Relaxed structures from a DFT study of Mo((CH3)3CN)2(N(CH3)2)2 adsorbed on Mo(110) precovered with 24.0 B per nm²

They can include metastable forms and reference structures, such as a clean host or a free molecule. Learned potentials proposed many of the starting structures, and made any amorphous part.

A slab (B42C12H30Mo101N4), relaxed in rev-vdW-DF2 with the first 50 atoms held:
189
Lattice="13.6343 0 0 -4.5448 12.8545 0 0 0 30" pbc="T T F"
Mo 0 0 6
Mo 2.727 0 6
Mo 5.454 0 6
Mo 8.181 0 6
Mo 10.907 0 6
Mo -0.909 2.571 6
Mo 1.818 2.571 6
Mo 4.545 2.571 6
Mo 7.272 2.571 6
Mo 9.998 2.571 6
Mo -1.818 5.142 6
Mo 0.909 5.142 6
Mo 3.636 5.142 6
Mo 6.363 5.142 6
Mo 9.089 5.142 6
Mo -2.727 7.713 6
Mo 0 7.713 6
Mo 2.727 7.713 6
Mo 5.454 7.713 6
Mo 8.181 7.713 6
Mo -3.636 10.284 6
Mo -0.909 10.284 6
Mo 1.818 10.284 6
Mo 4.545 10.284 6
Mo 7.272 10.284 6
Mo 0.909 1.286 8.226
Mo 3.636 1.286 8.226
Mo 6.363 1.286 8.226
Mo 9.089 1.286 8.226
Mo 11.816 1.286 8.226
Mo 0 3.856 8.226
Mo 2.727 3.856 8.226
Mo 5.454 3.856 8.226
Mo 8.181 3.856 8.226
Mo 10.907 3.856 8.226
Mo -0.909 6.427 8.226
Mo 1.818 6.427 8.226
Mo 4.545 6.427 8.226
Mo 7.272 6.427 8.226
Mo 9.999 6.427 8.226
Mo -1.818 8.998 8.226
Mo 0.909 8.998 8.226
Mo 3.636 8.998 8.226
Mo 6.363 8.998 8.226
Mo 9.089 8.998 8.226
Mo -2.727 11.569 8.226
Mo 0 11.569 8.226
Mo 2.727 11.569 8.226
Mo 5.454 11.569 8.226
Mo 8.181 11.569 8.226
Mo 8.231 0.014 10.303
Mo 9.04 5.104 10.331
Mo 2.768 0.101 10.359
Mo 7.206 2.542 10.407
Mo 12.699 2.542 10.417
Mo 10.024 2.557 10.38
Mo 6.367 5.142 10.435
Mo 11.803 5.122 10.373
Mo -2.7 7.791 10.39
Mo 1.774 10.208 10.413
Mo 1.801 2.602 10.497
Mo 4.539 2.579 10.495
Mo 0.878 5.144 10.486
Mo 3.645 5.143 10.487
Mo -0.029 7.675 10.508
Mo 2.715 7.698 10.524
Mo 5.479 7.734 10.513
Mo 8.144 7.767 10.463
Mo 4.622 10.207 10.489
Mo -3.611 10.326 10.505
Mo -0.871 10.312 10.499
Mo 6.392 12.795 10.48
Mo -4.523 12.853 10.528
Mo 0.883 12.85 10.502
Mo 7.309 10.279 10.594
Mo 2.909 11.553 12.243
Mo 9.954 6.451 12.298
Mo 9.088 1.298 12.497
Mo 8.157 3.685 12.533
Mo -2.336 11.938 12.511
Mo 11.788 1.275 12.62
Mo -0.258 3.793 12.601
Mo 4.609 6.481 12.621
Mo 5.419 3.849 12.737
Mo 10.675 3.956 12.676
Mo 7.317 6.273 12.695
Mo 6.525 1.108 12.796
Mo 0.942 1.371 12.788
Mo 2.626 3.89 12.771
Mo -1.08 6.345 12.752
Mo 1.869 6.32 12.805
Mo 0.788 8.772 12.799
Mo -1.956 9.233 12.82
Mo 3.797 1.377 12.86
Mo 9.039 8.902 12.922
Mo 3.476 8.968 12.879
Mo 8.432 11.55 12.906
Mo 6.354 8.963 12.99
Mo 5.536 11.491 12.983
Mo 0.283 11.366 13.068
B 2.028 10.396 13.938
B 8.975 5.229 14.042
B -3.373 10.66 14.034
B 3.789 12.662 14.028
B 10.916 7.467 14.089
B 10.278 2.199 14.169
B 6.901 2.869 14.216
B 2.142 12.107 14.347
B 6.983 12.571 14.309
B 10.058 0.534 14.355
B 11.731 3.001 14.408
B 7.272 4.51 14.387
B -1.628 4.736 14.448
B 4.195 4.978 14.363
B 0.21 5.101 14.383
B 5.896 5.487 14.429
B 10.629 5.764 14.404
B 7.779 7.814 14.408
B -1.002 7.929 14.366
B -1.604 10.853 14.409
B 3.602 10.925 14.374
B -3.64 12.379 14.356
B 5.212 0.328 14.494
B 13.066 0.392 14.455
B 2.286 0.633 14.527
B -0.456 2.108 14.461
B 5.383 2.136 14.525
B 2.44 2.356 14.497
B 0.978 3.196 14.457
B 4.006 3.181 14.513
B 0.36 6.839 14.471
B 9.25 6.947 14.455
B 3.374 7.143 14.469
B 6.208 7.202 14.504
B -0.928 12.532 14.523
B 4.797 8.17 14.647
B -0.511 9.603 14.626
B 1.856 7.731 14.692
B 4.97 9.937 14.908
B -0.493 3.678 15.1
B 0.421 8.373 15.215
B 4.766 6.454 15.384
H 7.543 10.915 15.824
H 7.401 9.19 16.229
N 5.571 10.298 16.326
C 7.045 10.196 16.494
H 5.662 12.409 16.575
H 0.926 10.474 16.829
H 4.04 11.687 16.813
H 2.556 6.246 16.946
N 4.679 6.387 16.923
C 5.112 11.548 16.987
H 5.831 4.618 17.131
H 3.42 4.684 17.099
H 6.776 6.133 17.177
Mo 4.692 8.567 17.23
C 3.422 5.747 17.399
C 5.839 5.659 17.498
H 7.303 10.417 17.538
N 3.074 9.106 17.61
H 2.013 11.618 17.663
H 0.626 8.091 17.763
C 1.324 10.774 17.808
H 5.31 11.478 18.066
H 0.487 11.117 18.434
H 3.366 5.824 18.495
C 2.029 9.592 18.497
H 5.771 5.67 18.594
C 1.034 8.44 18.723
N 5.685 8.535 18.681
H 8.379 8.704 18.85
H 7.887 7.035 19.221
H 1.525 7.596 19.229
H 0.2 8.79 19.349
C 7.896 8.065 19.601
H 6.996 10.671 19.736
H 3.345 10.864 19.68
C 2.631 10.043 19.834
C 6.465 8.553 19.899
H 3.152 9.21 20.325
C 6.506 9.992 20.447
H 8.502 8.089 20.519
H 1.832 10.399 20.501
H 5.755 6.595 20.568
H 5.492 10.362 20.648
C 5.798 7.629 20.934
H 4.775 7.964 21.154
H 7.08 10.011 21.386
H 6.378 7.638 21.869

A slab (B42Mo100), relaxed in rev-vdW-DF2 with the first 50 atoms held:
142
Lattice="13.6343 0 0 -4.5448 12.8545 0 0 0 30" pbc="T T F"
Mo 0 0 6
Mo 2.727 0 6
Mo 5.454 0 6
Mo 8.181 0 6
Mo 10.907 0 6
Mo -0.909 2.571 6
Mo 1.818 2.571 6
Mo 4.545 2.571 6
Mo 7.272 2.571 6
Mo 9.998 2.571 6
Mo -1.818 5.142 6
Mo 0.909 5.142 6
Mo 3.636 5.142 6
Mo 6.363 5.142 6
Mo 9.089 5.142 6
Mo -2.727 7.713 6
Mo 0 7.713 6
Mo 2.727 7.713 6
Mo 5.454 7.713 6
Mo 8.181 7.713 6
Mo -3.636 10.284 6
Mo -0.909 10.284 6
Mo 1.818 10.284 6
Mo 4.545 10.284 6
Mo 7.272 10.284 6
Mo 0.909 1.286 8.226
Mo 3.636 1.286 8.226
Mo 6.363 1.286 8.226
Mo 9.089 1.286 8.226
Mo 11.816 1.286 8.226
Mo 0 3.856 8.226
Mo 2.727 3.856 8.226
Mo 5.454 3.856 8.226
Mo 8.181 3.856 8.226
Mo 10.907 3.856 8.226
Mo -0.909 6.427 8.226
Mo 1.818 6.427 8.226
Mo 4.545 6.427 8.226
Mo 7.272 6.427 8.226
Mo 9.999 6.427 8.226
Mo -1.818 8.998 8.226
Mo 0.909 8.998 8.226
Mo 3.636 8.998 8.226
Mo 6.363 8.998 8.226
Mo 9.089 8.998 8.226
Mo -2.727 11.569 8.226
Mo 0 11.569 8.226
Mo 2.727 11.569 8.226
Mo 5.454 11.569 8.226
Mo 8.181 11.569 8.226
Mo 8.237 0.026 10.288
Mo 9.043 5.101 10.325
Mo 2.769 0.101 10.364
Mo 7.207 2.545 10.406
Mo 12.703 2.541 10.419
Mo 10.027 2.558 10.381
Mo 6.361 5.148 10.446
Mo 11.805 5.12 10.375
Mo -2.701 7.791 10.387
Mo 1.769 10.202 10.419
Mo 0.022 0 10.531
Mo 1.805 2.601 10.509
Mo 4.541 2.581 10.499
Mo 0.878 5.14 10.488
Mo 3.641 5.136 10.489
Mo -0.034 7.672 10.505
Mo 2.715 7.684 10.511
Mo 5.466 7.732 10.522
Mo 8.139 7.765 10.461
Mo 4.622 10.21 10.484
Mo -3.618 10.326 10.509
Mo -0.873 10.31 10.495
Mo 6.395 12.799 10.483
Mo 0.883 12.851 10.492
Mo 7.309 10.283 10.59
Mo 2.916 11.587 12.215
Mo 9.961 6.442 12.29
Mo 9.099 1.298 12.503
Mo 8.164 3.68 12.53
Mo -2.352 11.932 12.506
Mo 11.798 1.274 12.627
Mo -0.254 3.793 12.606
Mo 5.429 3.836 12.74
Mo 10.683 3.946 12.674
Mo 7.345 6.255 12.684
Mo 4.609 6.472 12.699
Mo 6.528 1.109 12.788
Mo 0.942 1.371 12.793
Mo 2.64 3.907 12.788
Mo -1.081 6.343 12.762
Mo 1.845 6.333 12.781
Mo 0.748 8.753 12.804
Mo 3.437 8.983 12.844
Mo -1.954 9.237 12.817
Mo 3.796 1.381 12.858
Mo 9.069 8.909 12.905
Mo 8.424 11.553 12.941
Mo 6.398 8.916 12.954
Mo 0.279 11.377 13.034
Mo 5.541 11.483 13.001
B 2.013 10.398 13.895
B 8.995 5.22 14.042
B -3.373 10.662 14.038
B 3.792 12.667 14.036
B 10.921 7.468 14.085
B 10.284 2.192 14.176
B 6.921 2.852 14.214
B 3.594 10.926 14.344
B 2.143 12.09 14.337
B 10.039 0.525 14.39
B 11.735 3 14.417
B 7.315 4.487 14.403
B -1.622 4.734 14.449
B 4.245 4.926 14.436
B 0.215 5.103 14.389
B 10.638 5.765 14.4
B 9.26 6.946 14.442
B 7.802 7.829 14.398
B -1.011 7.931 14.378
B 4.889 9.831 14.402
B -1.609 10.858 14.404
B -3.639 12.38 14.367
B 6.968 12.568 14.355
B 5.217 0.316 14.473
B 13.063 0.39 14.471
B 2.288 0.629 14.527
B -0.451 2.107 14.477
B 5.399 2.119 14.519
B 2.44 2.352 14.493
B 0.982 3.2 14.463
B 4.022 3.154 14.516
B 5.95 5.466 14.479
B 0.354 6.85 14.484
B 3.35 7.18 14.544
B 6.236 7.195 14.493
B 4.816 8.141 14.506
B -0.925 12.528 14.503
B -0.525 9.611 14.644
B 1.836 7.756 14.694
B -0.489 3.679 15.109
B 4.777 6.49 15.117
B 0.404 8.384 15.236
